Relaxed structures from a DFT study of these cases:
- a Si dangling bond (backed by one Ge, one O and one Si) with added H near the interface of HfO2/SiO2 on Si0.5Ge0.5(001) strained to Si
- a Si dangling bond (backed by one Ge, one O and one Si) near the interface of HfO2/SiO2 on Si0.5Ge0.5(001) strained to Si

They can include metastable forms and reference structures, such as a clean host or a free molecule. Learned potentials proposed many of the starting structures, and made any amorphous part.

A periodic cell (Ge40H4Hf33O130Si82, charge -2), relaxed in r2SCAN:
289
Lattice="10.8885 0 0 0 10.8885 0 1.0953 -0.3708 38.3968" pbc="T T T"
O 8.335 8.118 0.028
Si 9.482 9.268 0.146
Si 4.054 3.858 0.166
Si 4.061 9.433 0.245
Si 1.618 1.739 0.274
Si 1.997 7.056 0.253
Si 7.505 1.807 0.443
Si 9.14 3.612 0.444
Si 7.234 6.968 0.353
Si 0.221 8.105 1.447
Si 2.851 0.089 1.502
Ge 5.629 8.225 1.546
Si 8.504 0.038 1.575
Si 5.659 2.75 1.551
Si 3.053 5.482 1.582
Ge 0.097 2.797 1.683
Si 8.326 5.407 1.685
Si 4.268 1.385 2.913
Si 9.777 6.789 2.94
Ge 1.555 9.518 2.896
Ge 1.574 4.199 2.989
Ge 4.338 6.839 3.038
Ge 7.046 9.604 2.954
Ge 9.772 1.318 3.116
Ge 6.942 4.091 3.075
Si 5.584 0.013 4.338
Si 2.939 2.744 4.305
Si 8.411 8.167 4.297
Si 8.371 2.731 4.417
Si 0.171 5.482 4.411
Si 2.938 8.222 4.353
Ge 5.652 5.488 4.513
Ge 0.274 10.842 4.468
Ge 1.639 1.42 5.822
Ge 6.984 1.352 5.757
Ge 4.201 4.09 5.807
Si 9.723 4.092 5.8
Ge 1.578 6.844 5.758
Ge 7.088 6.888 5.843
Si 4.277 9.55 5.78
Ge 9.687 9.502 5.801
Si 2.971 0.008 7.2
Si 8.355 0.017 7.175
Ge 5.621 2.731 7.19
Si 11.05 2.728 7.192
Si 8.406 5.441 7.208
Si 2.905 5.496 7.196
Si 5.606 8.199 7.198
Ge 11.081 8.159 7.222
Ge 4.269 1.381 8.643
Si 9.688 1.367 8.568
Ge 1.551 4.112 8.574
Ge 6.999 4.114 8.608
Si 4.268 6.82 8.582
Ge 7.015 9.546 8.588
Ge 1.578 9.566 8.606
Ge 9.698 6.808 8.655
Ge 5.675 0.027 10.049
Si 10.983 -0.028 9.954
Si 8.343 2.696 9.967
Si 2.938 2.807 9.992
Si 5.577 5.444 9.989
Si 2.951 8.175 9.97
Si 8.352 8.201 10.028
Ge 11.081 5.44 10.064
Ge 1.533 1.363 11.228
Ge 9.617 4.067 11.408
Ge 6.962 6.807 11.382
Ge 1.591 6.868 11.432
Ge 4.292 9.515 11.417
Si 9.665 9.549 11.446
Ge 7.039 1.4 11.512
Si 4.282 4.114 11.456
Si 2.906 0.081 12.643
Ge 11.033 2.633 12.702
Si 2.963 5.508 12.823
Si 8.289 5.463 12.808
Si 11.031 8.195 12.801
Si 8.332 -0.06 12.92
Si 5.598 2.748 12.879
Ge 5.658 8.168 12.912
Ge 1.535 4.073 14.014
Ge 1.594 9.611 14.044
Si 4.221 1.313 14.152
Si 9.67 6.822 14.157
Ge 9.727 1.288 14.261
Ge 6.947 4.128 14.308
Ge 4.186 6.882 14.381
Ge 7.021 9.528 14.479
Si 10.875 5.221 15.339
Si 2.622 2.509 15.368
Si 0.526 0.195 15.524
Si 8.684 2.987 15.485
Si 3.242 8.792 15.534
Si 5.027 10.434 15.507
Si 5.825 5.774 15.652
Si 8.243 7.829 15.761
O 1.543 1.41 15.934
O 9.797 4.111 15.965
O 7.03 6.787 16.091
H 0.738 5.871 16.437
O 3.093 3.292 16.721
O 8.146 2.223 16.829
H 5.264 0.027 16.901
O 11.198 10.283 16.948
O 2.477 8.675 17.018
O 5.125 5.406 17.078
O 8.942 8.051 17.248
Si 1.285 9.371 17.889
Si 7.868 2.714 18.341
Si 2.609 3.353 18.263
O 6.484 3.551 18.282
O 10.052 5.893 18.333
O 1.085 3.954 18.381
Si 5.315 4.647 18.477
Si 9.801 7.484 18.511
O 11.23 8.239 18.563
O 9.248 3.448 18.826
O 2.699 1.873 18.885
O 3.826 4.192 18.968
Si 10.526 4.47 18.97
O 1.973 10.242 19.07
O 7.475 1.477 19.28
O 5.931 5.583 19.648
Si 2.101 0.757 19.875
O 9.012 7.728 19.942
O 0.605 1.295 20.242
O 6.703 10.051 20.297
O 10.757 4.71 20.543
Si 7.569 0.525 20.568
O 9.17 0.246 20.735
Si 6.409 5.179 21.146
O 2.973 0.596 21.218
Si 10.411 1.029 21.385
O 7.857 4.519 21.392
Si 9.224 7.979 21.537
Hf 6.027 8.789 21.636
O 5.315 4.141 21.782
O 6.416 6.648 21.852
O 10.407 8.93 21.888
O 7.132 1.188 21.965
O 3.288 5.743 22.01
O 10.045 2.41 22.228
Hf 9.745 4.457 22.156
O 4.17 8.219 22.181
O 9.347 6.569 22.394
O 7.893 8.563 22.373
O 2.876 3.139 22.511
Si 3.922 4.352 22.543
O 1.577 7.679 22.48
O 11.037 0.263 22.67
Si 3.045 7.178 22.698
O 5.448 10.252 22.894
Hf 3.188 1.038 23.147
Hf 0.718 9.224 23.443
O 11.314 4.804 23.473
O 2.606 9.946 23.602
Hf 7.612 6.639 23.665
Hf 6.634 0.837 23.86
O 4.977 1.96 23.878
O 1.594 1.803 24.06
O 3.876 4.582 24.201
O 6.491 5.012 24.152
Hf 10.453 1.53 24.293
O 8.434 1.989 24.33
O 8.881 4.868 24.278
O 3.379 7.206 24.371
O 5.909 7.62 24.362
Hf 1.871 3.81 24.509
Hf 4.461 9.204 24.456
O 11.487 7.826 24.982
Hf 10.458 6.027 25.06
O 8.762 7.461 25.11
O 10.663 10.592 25.067
O 6.23 10.146 25.228
Hf 7.514 3.603 25.338
Hf 5.066 5.934 25.318
O 3.735 0.343 25.351
O 11.013 3.075 25.589
O 1.407 5.483 25.79
O 6.604 1.678 25.869
Hf 4.544 2.211 25.996
O 2.714 3.021 26.256
O 5.61 4.029 26.281
Hf 2.175 7.323 26.342
O 3.738 8.769 26.357
O 6.725 6.29 26.646
O 3.782 6.034 26.841
O 9.823 6.006 26.936
O 8.611 9.787 26.851
Hf 6.793 -0.233 27.093
Hf 8.32 7.612 27.105
Hf 10.532 10.417 27.118
O 1.472 0.779 27.186
O 8.023 3.769 27.226
O 1.299 9.124 27.194
Hf 3.053 10.489 27.214
O 9.946 1.456 27.36
Hf 0.961 2.718 27.487
O 4.743 0.901 27.664
O 6.54 8.801 27.889
Hf 6.532 4.928 28.211
O 9.998 7.967 28.338
O 1.959 6.907 28.399
O 7.298 1.143 28.521
O 10.409 3.923 28.53
Hf 8.895 2.503 28.693
O 2.25 3.811 28.658
O 4.908 3.728 28.825
Hf 3.412 5.478 28.825
O 8.05 6.184 28.871
Hf 9.981 5.867 29.065
O 5.252 6.41 29.174
O 2.786 9.729 29.189
O 10.641 10.344 29.208
Hf 0.86 8.523 29.3
Hf 5.613 1.9 29.49
O 0.95 1.878 29.68
O 7.319 3.483 29.718
Hf 5.801 8.337 29.711
O 5.435 10.487 29.967
O 3.752 1.513 30.204
O 11.083 6.952 30.439
Hf 2.387 2.981 30.523
O 9.3 1.892 30.595
O 2.925 5.135 30.714
O 7.414 8.213 30.7
Hf 3.634 10.369 30.831
Hf 10.925 0.502 30.908
O 9.561 4.671 31.065
O 4.431 8.479 31.212
O 0.945 9.37 31.216
O 5.875 2.517 31.551
Hf 7.947 3.249 31.706
O 1.978 0.864 31.922
O 1.083 3.693 31.977
Si 10.601 4.505 32.28
Si 7.739 8.414 32.268
O 3.531 3.389 32.392
O 7.105 4.939 32.398
O 9.199 7.854 32.537
Hf 11.192 7.876 32.467
O 9.906 0.108 32.603
O 2.418 7.22 32.587
O 7.488 9.962 32.639
Si 4.864 2.61 32.831
Hf 2.536 5.19 32.784
O 7.827 1.716 32.948
O 11.26 5.817 32.943
O 3.244 9.845 33.018
O 6.53 7.6 33.085
Si 8.433 0.26 33.246
O 4.294 1.125 33.199
Si 2.781 0.483 33.308
O 4.757 5.952 33.264
Hf 4.084 7.959 33.277
O 9.791 3.584 33.381
Si 6.406 5.945 33.416
O 5.47 3.326 34.167
O 11.223 8.728 34.258
O 1.957 0.783 34.627
O 2.475 5.207 34.746
O 7.219 5.845 34.828
O 8.291 0.077 34.869
Si 10.013 3.438 35.044
O 3.449 7.624 35.137
O 11.538 2.881 35.382
O 3.515 2.549 35.637
O 8.812 2.519 35.574
O 9.678 4.922 35.571
O 9.29 7.473 35.563
Si 5.142 2.807 35.7
Si 10.789 8.145 35.694
O 6.221 1.571 35.826
Si 1.989 1.956 35.76
Si 8.524 6.061 35.79
Si 2.478 6.459 35.769
Si 7.834 1.25 35.884
O 11.854 6.979 36.041
O 5.481 3.801 36.946
O 10.856 9.219 36.939
O 1.905 1.254 37.214
O 2.902 5.894 37.231
O 7.921 5.964 37.291
O 8.167 0.791 37.383
H 5.763 9.614 37.398
H 10.705 3.663 37.504
O 4.042 7.943 38.2
O 3.964 2.373 38.376

A periodic cell (Ge40H4Hf33O130Si82, charge -1, net moment 1 μB), relaxed in r2SCAN:
289
Lattice="10.8885 0 0 0 10.8885 0 1.0953 -0.3708 38.3968" pbc="T T T"
O 8.324 8.119 0.033
Si 9.472 9.267 0.145
Si 4.045 3.857 0.167
Si 4.047 9.434 0.239
Si 1.607 1.738 0.274
Si 1.984 7.053 0.252
Si 7.495 1.806 0.438
Si 9.128 3.614 0.441
Si 7.224 6.966 0.351
Si 0.212 8.105 1.446
Si 2.84 0.089 1.5
Si 5.652 2.748 1.55
Ge 5.616 8.224 1.539
Si 8.491 0.039 1.575
Si 3.04 5.483 1.582
Ge 0.085 2.797 1.68
Si 8.317 5.408 1.685
Si 4.26 1.381 2.914
Si 9.768 6.788 2.942
Ge 1.546 9.517 2.894
Ge 1.563 4.197 2.987
Ge 4.328 6.839 3.036
Ge 7.031 9.602 2.951
Ge 9.761 1.318 3.114
Ge 6.933 4.09 3.072
Si 5.582 0.016 4.342
Si 2.927 2.744 4.307
Si 8.398 8.168 4.298
Si 8.363 2.732 4.419
Si 0.169 5.484 4.412
Si 2.929 8.222 4.356
Ge 5.643 5.487 4.508
Ge 0.265 10.842 4.463
Ge 1.627 1.416 5.817
Ge 6.978 1.354 5.76
Ge 4.193 4.09 5.806
Si 9.72 4.095 5.798
Ge 1.573 6.846 5.761
Ge 7.077 6.884 5.837
Ge 9.679 9.502 5.798
Si 4.272 9.551 5.779
Si 2.962 0.013 7.198
Si 8.352 0.021 7.175
Ge 5.617 2.734 7.19
Si 11.05 2.731 7.192
Si 8.4 5.446 7.205
Si 2.901 5.499 7.197
Si 5.607 8.2 7.196
Ge 11.076 8.162 7.22
Ge 4.266 1.383 8.64
Si 9.689 1.368 8.569
Ge 1.55 4.114 8.574
Ge 6.997 4.116 8.606
Si 4.268 6.82 8.584
Ge 7.015 9.547 8.588
Ge 1.572 9.566 8.606
Ge 9.696 6.809 8.654
Ge 5.675 0.029 10.044
Si 10.988 -0.02 9.959
Si 8.342 2.7 9.969
Si 2.939 2.811 9.993
Si 5.583 5.45 9.992
Si 2.947 8.179 9.972
Si 8.352 8.204 10.03
Ge 11.08 5.442 10.062
Ge 1.536 1.37 11.232
Ge 9.619 4.071 11.408
Ge 6.964 6.811 11.385
Ge 1.59 6.867 11.43
Ge 4.293 9.519 11.414
Si 9.671 9.551 11.446
Ge 7.037 1.4 11.507
Si 4.287 4.118 11.453
Si 2.912 0.087 12.643
Ge 11.037 2.64 12.704
Si 2.966 5.513 12.822
Si 8.294 5.469 12.811
Si 11.039 8.197 12.802
Si 8.333 -0.052 12.918
Si 5.606 2.751 12.878
Ge 5.66 8.173 12.911
Ge 1.54 4.078 14.016
Ge 1.601 9.615 14.041
Si 4.229 1.317 14.153
Si 9.678 6.826 14.161
Ge 9.733 1.293 14.26
Ge 6.954 4.129 14.308
Ge 4.193 6.882 14.379
Ge 7.023 9.53 14.477
Si 10.883 5.226 15.344
Si 2.627 2.512 15.369
Si 0.532 0.198 15.52
Si 8.691 2.99 15.489
Si 3.25 8.793 15.531
Si 5.035 10.439 15.511
Si 5.832 5.776 15.651
Si 8.247 7.835 15.763
O 1.552 1.41 15.933
O 9.804 4.115 15.965
O 7.038 6.788 16.089
H 0.745 5.876 16.442
O 3.096 3.299 16.72
O 8.151 2.228 16.832
H 5.272 0.031 16.904
O 11.2 10.283 16.94
O 2.483 8.678 17.013
O 5.129 5.409 17.075
O 8.941 8.061 17.251
Si 1.287 9.372 17.881
Si 7.872 2.721 18.342
Si 2.611 3.363 18.261
O 6.486 3.555 18.285
O 10.05 5.9 18.334
O 1.087 3.963 18.378
Si 5.317 4.652 18.475
Si 9.802 7.492 18.511
O 11.234 8.243 18.56
O 9.25 3.457 18.829
O 2.697 1.882 18.884
O 3.829 4.2 18.968
Si 10.528 4.479 18.967
O 1.974 10.246 19.061
O 7.483 1.485 19.285
O 5.934 5.591 19.646
Si 2.093 0.762 19.861
O 9.016 7.739 19.946
O 0.597 1.296 20.232
O 6.698 10.066 20.309
O 10.762 4.718 20.542
Si 7.564 0.541 20.577
O 9.161 0.254 20.765
Si 6.41 5.187 21.142
O 2.964 0.597 21.209
Si 10.415 1.037 21.387
O 7.858 4.531 21.396
Si 9.224 7.989 21.539
Hf 6.029 8.797 21.639
O 5.316 4.148 21.779
O 6.413 6.657 21.852
O 10.401 8.944 21.901
O 7.111 1.209 21.969
O 3.288 5.754 21.999
Hf 9.748 4.466 22.149
O 10.053 2.417 22.235
O 4.175 8.23 22.206
O 9.349 6.578 22.396
O 7.89 8.571 22.378
O 2.876 3.145 22.507
Si 3.92 4.362 22.532
O 1.578 7.689 22.481
O 11.061 0.276 22.668
Si 3.044 7.183 22.7
O 5.431 10.27 22.901
Hf 3.178 1.036 23.125
Hf 0.719 9.231 23.447
O 11.318 4.814 23.472
O 2.61 9.953 23.61
Hf 7.614 6.639 23.662
Hf 6.616 0.849 23.86
O 4.943 1.96 23.901
O 1.611 1.811 24.063
O 6.498 5.011 24.15
O 3.871 4.597 24.189
Hf 10.46 1.537 24.289
O 8.436 1.984 24.334
O 8.887 4.869 24.278
O 3.377 7.208 24.374
O 5.911 7.619 24.369
Hf 1.872 3.824 24.502
Hf 4.466 9.198 24.453
O 11.491 7.828 24.986
Hf 10.459 6.032 25.061
O 8.763 7.458 25.113
O 10.663 10.598 25.063
O 6.243 10.15 25.222
Hf 7.528 3.607 25.339
Hf 5.07 5.929 25.315
O 3.741 0.339 25.374
O 11.023 3.076 25.587
O 1.409 5.482 25.792
O 6.608 1.675 25.871
Hf 4.563 2.202 26.032
O 2.737 3.014 26.234
O 5.615 4.017 26.266
Hf 2.183 7.32 26.338
O 3.743 8.773 26.356
O 6.73 6.278 26.649
O 3.787 6.028 26.837
O 8.625 9.776 26.85
O 9.821 6 26.936
Hf 6.831 -0.24 27.086
Hf 8.326 7.595 27.109
Hf 10.546 10.419 27.117
O 1.481 0.776 27.177
O 8.026 3.761 27.23
O 1.307 9.121 27.195
Hf 3.05 10.478 27.226
O 9.952 1.454 27.358
Hf 0.967 2.716 27.485
O 4.73 0.892 27.673
O 6.529 8.812 27.884
Hf 6.538 4.919 28.216
O 10.001 7.953 28.344
O 1.971 6.906 28.398
O 7.297 1.138 28.517
O 10.417 3.917 28.527
O 2.265 3.798 28.648
Hf 8.904 2.498 28.7
O 4.927 3.689 28.796
Hf 3.411 5.474 28.822
O 8.052 6.177 28.873
Hf 9.984 5.858 29.075
O 5.255 6.395 29.173
O 2.796 9.725 29.192
O 10.648 10.338 29.202
Hf 0.862 8.515 29.304
Hf 5.625 1.888 29.52
O 0.955 1.871 29.672
O 7.328 3.475 29.725
Hf 5.799 8.331 29.714
O 5.441 10.486 29.98
O 3.758 1.509 30.213
O 11.094 6.94 30.438
Hf 2.388 2.974 30.524
O 9.308 1.885 30.595
O 2.933 5.119 30.708
O 7.414 8.206 30.695
Hf 3.638 10.365 30.841
Hf 10.929 0.493 30.91
O 9.566 4.669 31.059
O 4.432 8.472 31.21
O 0.945 9.363 31.214
O 5.878 2.511 31.559
Hf 7.957 3.246 31.718
O 1.978 0.859 31.922
O 1.084 3.689 31.973
Si 10.604 4.503 32.277
Si 7.741 8.404 32.264
O 3.531 3.382 32.393
O 7.104 4.932 32.398
O 9.201 7.841 32.528
Hf 11.194 7.871 32.473
O 9.909 0.098 32.6
O 2.421 7.214 32.584
O 7.492 9.952 32.635
Si 4.862 2.604 32.838
Hf 2.541 5.185 32.786
O 7.83 1.705 32.944
O 11.263 5.813 32.944
O 3.242 9.839 33.017
O 6.529 7.592 33.079
Si 8.435 0.249 33.246
O 4.293 1.117 33.199
Si 2.779 0.477 33.311
O 4.754 5.945 33.263
Hf 4.084 7.953 33.283
O 9.786 3.581 33.372
Si 6.404 5.938 33.417
O 5.468 3.322 34.171
O 11.219 8.724 34.259
O 1.953 0.778 34.627
O 2.471 5.2 34.745
O 7.213 5.841 34.829
O 8.289 0.069 34.868
Si 10.008 3.433 35.039
O 3.445 7.616 35.136
O 11.534 2.877 35.376
O 3.511 2.543 35.638
O 8.806 2.513 35.566
O 9.674 4.918 35.564
O 9.285 7.469 35.562
Si 5.138 2.8 35.703
Si 10.782 8.141 35.695
O 6.217 1.565 35.826
Si 1.983 1.953 35.759
Si 8.52 6.056 35.788
Si 2.471 6.453 35.769
Si 7.831 1.244 35.88
O 11.848 6.975 36.04
O 5.475 3.796 36.949
O 10.849 9.215 36.94
O 1.896 1.253 37.214
O 2.894 5.888 37.231
O 7.919 5.957 37.29
O 8.165 0.787 37.379
H 5.747 9.614 37.392
H 10.691 3.662 37.5
O 4.026 7.942 38.203
O 3.953 2.373 38.382

A periodic cell (Ge40H4Hf33O130Si82), relaxed in r2SCAN:
289
Lattice="10.8885 0 0 0 10.8885 0 1.0953 -0.3708 38.3968" pbc="T T T"
O 2.746 2.82 0.029
O 8.267 8.271 0.018
Si 7.355 1.938 0.127
Si 3.968 3.896 0.167
Si 1.981 7.023 0.228
Si 3.971 9.459 0.189
Si 1.529 1.76 0.28
Si 7.222 7.05 0.298
Si 9.057 3.678 0.363
O 9.454 10.555 0.654
Si 0.222 8.01 1.442
Si 2.78 0.117 1.47
Si 5.602 2.79 1.465
Ge 5.566 8.273 1.48
Si 8.284 0.359 1.582
Ge 10.871 2.843 1.649
Si 3.016 5.516 1.598
Si 8.265 5.464 1.643
Ge 1.451 9.566 2.844
Si 4.215 1.418 2.863
Ge 1.479 4.241 2.95
Si 9.711 6.804 2.938
Ge 6.965 9.693 2.871
Ge 6.844 4.163 3.012
Ge 4.268 6.932 3.015
Ge 9.595 1.508 3.156
Si 8.334 8.246 4.242
Si 5.534 0.077 4.315
Si 2.861 2.788 4.26
Si 2.851 8.307 4.337
Ge 0.133 0.028 4.376
Si 11.01 5.53 4.414
Si 8.253 2.894 4.471
Ge 5.566 5.554 4.469
Ge 6.908 1.423 5.748
Ge 1.537 1.454 5.748
Ge 1.523 6.905 5.742
Ge 4.127 4.142 5.766
Si 9.662 4.194 5.826
Ge 7.015 6.946 5.786
Si 4.216 9.619 5.757
Ge 9.613 9.563 5.762
Si 8.294 0.085 7.15
Si 2.883 0.084 7.162
Ge 5.547 2.797 7.173
Si 11.004 2.782 7.165
Si 8.337 5.549 7.205
Si 2.849 5.554 7.174
Ge 11.019 8.227 7.189
Si 5.56 8.256 7.164
Si 9.645 1.417 8.55
Ge 4.197 1.442 8.617
Ge 1.5 4.167 8.552
Ge 6.943 4.176 8.583
Si 4.225 6.87 8.561
Ge 9.648 6.888 8.65
Ge 1.516 9.619 8.584
Ge 6.965 9.602 8.563
Si 10.952 0.042 9.951
Ge 5.618 0.083 10.015
Si 8.294 2.759 9.951
Si 2.888 2.871 9.984
Si 5.545 5.512 9.981
Ge 11.031 5.497 10.04
Si 2.898 8.229 9.955
Si 8.303 8.273 10.028
Ge 1.497 1.427 11.225
Ge 9.581 4.121 11.395
Si 4.25 4.175 11.436
Ge 1.548 6.908 11.411
Ge 6.927 6.864 11.378
Ge 4.255 9.566 11.396
Si 9.638 9.606 11.439
Ge 6.988 1.446 11.478
Si 2.877 0.138 12.628
Ge 11.003 2.695 12.7
Si 8.26 5.519 12.804
Si 2.929 5.565 12.814
Si 11.011 8.243 12.789
Si 8.291 0.01 12.907
Si 5.578 2.801 12.861
Ge 5.626 8.221 12.905
Ge 1.514 4.123 14.016
Ge 1.578 9.656 14.026
Si 4.203 1.359 14.136
Si 9.655 6.868 14.152
Ge 9.707 1.336 14.252
Ge 6.93 4.166 14.3
Ge 4.172 6.916 14.376
Ge 6.996 9.572 14.473
Si 10.857 5.27 15.344
Si 2.606 2.552 15.365
Si 0.509 0.233 15.512
Si 8.664 3.024 15.49
Si 3.23 8.832 15.512
Si 5.013 10.488 15.502
Si 5.812 5.805 15.653
Si 8.229 7.873 15.768
O 1.529 1.445 15.913
O 9.771 4.16 15.947
O 7.014 6.829 16.066
H 0.715 5.923 16.441
O 3.086 3.322 16.717
O 8.134 2.251 16.826
H 5.24 0.088 16.893
O 11.182 10.312 16.926
O 2.462 8.711 16.985
O 5.136 5.425 17.082
O 8.924 8.072 17.255
Si 1.271 9.399 17.868
Si 7.866 2.729 18.349
Si 2.604 3.383 18.264
O 6.47 3.548 18.292
O 10.049 5.916 18.338
O 1.079 3.98 18.365
Si 5.317 4.661 18.484
Si 9.795 7.506 18.517
O 11.222 8.267 18.542
O 9.244 3.473 18.814
O 2.694 1.901 18.884
O 3.822 4.221 18.965
Si 10.524 4.49 18.97
O 1.974 10.267 19.037
O 7.5 1.484 19.288
O 5.946 5.592 19.653
Si 2.099 0.771 19.858
O 9.018 7.749 19.953
O 0.603 1.295 20.238
O 6.71 10.062 20.314
O 10.768 4.711 20.543
Si 7.576 0.537 20.584
O 9.171 0.244 20.772
Si 6.433 5.176 21.147
O 2.978 0.587 21.198
Si 10.428 1.023 21.397
O 7.881 4.515 21.391
Si 9.238 7.979 21.551
Hf 6.054 8.784 21.644
O 5.342 4.132 21.779
O 6.439 6.643 21.863
O 10.425 8.922 21.91
O 7.121 1.202 21.977
O 3.314 5.736 22.001
O 10.07 2.402 22.247
Hf 9.766 4.449 22.16
O 4.208 8.209 22.236
O 9.359 6.562 22.396
O 7.907 8.564 22.393
O 2.905 3.125 22.51
Si 3.947 4.345 22.535
O 1.608 7.672 22.487
O 11.077 0.254 22.672
Si 3.071 7.16 22.713
O 5.447 10.256 22.91
Hf 3.2 1.009 23.118
O 11.347 4.796 23.477
Hf 0.742 9.206 23.458
O 2.633 9.934 23.615
Hf 7.637 6.612 23.676
Hf 6.635 0.829 23.869
O 4.953 1.928 23.922
O 1.639 1.785 24.059
O 3.898 4.579 24.19
O 6.533 4.977 24.163
Hf 10.485 1.509 24.298
O 8.462 1.957 24.348
O 8.917 4.84 24.283
O 3.402 7.18 24.387
O 5.94 7.585 24.399
Hf 1.902 3.8 24.501
Hf 4.494 9.167 24.461
O 11.52 7.793 24.994
Hf 10.487 5.998 25.076
O 8.793 7.423 25.127
O 10.694 10.571 25.072
O 6.278 10.12 25.222
Hf 5.106 5.887 25.332
O 3.77 0.298 25.394
Hf 7.565 3.579 25.369
O 11.055 3.049 25.589
O 1.437 5.446 25.807
O 6.639 1.64 25.882
Hf 4.6 2.161 26.057
O 2.774 2.973 26.22
O 5.646 3.972 26.273
Hf 2.22 7.282 26.342
O 3.778 8.739 26.367
O 6.773 6.216 26.675
O 3.821 5.982 26.846
O 9.83 5.941 26.949
O 8.66 9.736 26.855
Hf 8.355 7.553 27.121
Hf 10.576 10.39 27.132
Hf 6.871 10.603 27.091
O 1.517 0.741 27.19
O 1.337 9.085 27.199
Hf 3.081 10.436 27.244
O 8.056 3.709 27.268
O 9.983 1.422 27.364
Hf 0.996 2.678 27.48
O 4.762 0.843 27.684
O 6.567 8.767 27.896
Hf 6.579 4.872 28.26
O 10.032 7.9 28.347
O 2.024 6.872 28.402
O 7.339 1.084 28.523
O 10.454 3.862 28.535
O 2.31 3.734 28.643
Hf 8.946 2.444 28.739
O 4.977 3.621 28.807
Hf 3.448 5.43 28.83
O 8.072 6.157 28.924
Hf 10.006 5.797 29.082
O 5.296 6.346 29.204
O 2.817 9.685 29.205
O 10.67 10.295 29.214
Hf 0.89 8.471 29.291
Hf 5.681 1.83 29.546
O 0.968 1.806 29.71
O 7.369 3.403 29.765
Hf 5.89 8.297 29.752
O 5.481 10.425 29.982
O 3.807 1.441 30.22
O 11.152 6.86 30.411
Hf 2.433 2.894 30.516
O 9.318 1.788 30.638
O 2.967 5.035 30.705
O 7.5 8.362 30.759
Hf 3.675 10.303 30.85
Hf 10.952 0.425 30.962
O 9.628 4.575 31.056
O 4.48 8.414 31.206
O 0.953 9.292 31.208
O 5.955 2.374 31.598
Hf 8.015 3.122 31.781
O 2.025 0.764 31.927
O 1.148 3.573 31.994
Si 10.671 4.404 32.266
Si 7.831 8.372 32.344
O 3.614 3.293 32.376
O 7.157 4.828 32.401
Hf 11.255 7.747 32.413
O 9.262 7.703 32.518
O 2.482 7.117 32.566
O 9.991 0.106 32.727
Hf 2.618 5.085 32.777
Si 4.918 2.493 32.863
O 11.347 5.704 32.933
O 6.576 7.509 33.037
O 3.268 9.746 33.032
O 7.643 9.848 32.957
O 7.881 1.627 33.075
O 4.323 1.017 33.222
O 4.808 5.861 33.225
Si 2.805 0.384 33.327
Hf 4.134 7.87 33.265
O 9.832 3.51 33.372
Si 6.453 5.862 33.385
Si 8.551 0.219 33.475
O 5.52 3.202 34.203
O 11.306 8.662 34.161
O 1.969 0.72 34.63
O 2.628 5.04 34.739
O 7.245 5.79 34.81
Si 10.07 3.431 35.039
O 8.435 0.13 35.137
O 3.507 7.505 35.123
O 11.587 2.861 35.371
O 9.734 4.931 35.512
O 9.332 7.45 35.485
O 8.857 2.576 35.632
Si 10.879 8.001 35.551
O 3.561 2.431 35.667
Si 5.174 2.749 35.748
Si 8.563 6.044 35.735
Si 2.539 6.322 35.716
Si 2.01 1.903 35.752
O 11.874 6.763 35.827
O 6.3 1.567 36.01
Si 7.938 1.326 36.145
O 11.073 9.009 36.812
O 5.418 3.819 36.959
O 1.861 1.231 37.215
O 2.875 5.839 37.229
O 7.974 5.998 37.248
H 5.658 9.653 37.341
H 10.69 3.787 37.471
O 3.962 7.952 38.166
Si 10.754 8.732 38.379
